Relaxed point defects in HfTi2C3 (P-3m1)

Each is one defect in a periodic cell, named by the atoms that it adds and removes. Nearby atoms may have rearranged, and its site needn't be the most stable one. Unless it was free, the lattice is the bulk crystal's, which may come from another functional.

One C vacancy (C26Hf9Ti18), relaxed in r2SCAN:
53
Lattice="4.7155 -2.7225 -7.669 0 5.445 -7.669 4.7155 2.7225 7.669" pbc="T T T"
Hf 4.716 2.723 -15.285
Ti 4.716 0.798 -10.219
Ti 3.049 3.685 -10.219
Ti 6.382 3.685 -10.219
C 3.156 1.822 -9.05
C 6.275 1.822 -9.05
C 4.716 4.524 -9.05
C 4.716 -0.889 -9.048
C 1.587 4.528 -9.048
C 7.844 4.528 -9.048
Hf 4.716 2.723 -7.722
C 4.716 0.889 -6.29
C 3.128 3.639 -6.29
C 6.303 3.639 -6.29
Ti 4.716 -0.798 -5.119
Ti 3.144 1.815 -5.072
Ti 6.287 1.815 -5.072
Ti 1.667 4.483 -5.119
Ti 4.716 4.537 -5.072
Ti 7.764 4.483 -5.119
C 3.147 -0.006 -3.835
C 6.284 -0.006 -3.835
C 1.568 2.728 -3.835
C 4.716 2.723 -3.828
C 7.863 2.728 -3.835
C 3.137 5.445 -3.835
C 6.294 5.445 -3.835
Ti 1.571 0.907 -2.597
Ti 4.716 0.906 -2.611
Ti 7.86 0.907 -2.597
Ti 3.143 3.631 -2.611
Ti 6.288 3.631 -2.611
Ti 4.716 6.353 -2.597
C 3.138 1.812 -1.359
C 6.293 1.812 -1.359
C 4.716 4.544 -1.359
Hf 3.153 0.015 0
Hf 6.279 0.015 0
Hf 1.59 2.723 0
Hf 4.716 2.723 0
Hf 7.842 2.723 0
Hf 3.153 5.43 0
Hf 6.279 5.43 0
C 1.56 0.901 1.381
C 4.716 0.901 1.359
C 7.871 0.901 1.381
C 3.138 3.633 1.359
C 6.293 3.633 1.359
C 4.716 6.366 1.381
Ti 3.143 1.814 2.611
Ti 6.288 1.814 2.611
Ti 4.716 4.539 2.611
C 4.716 2.723 3.828
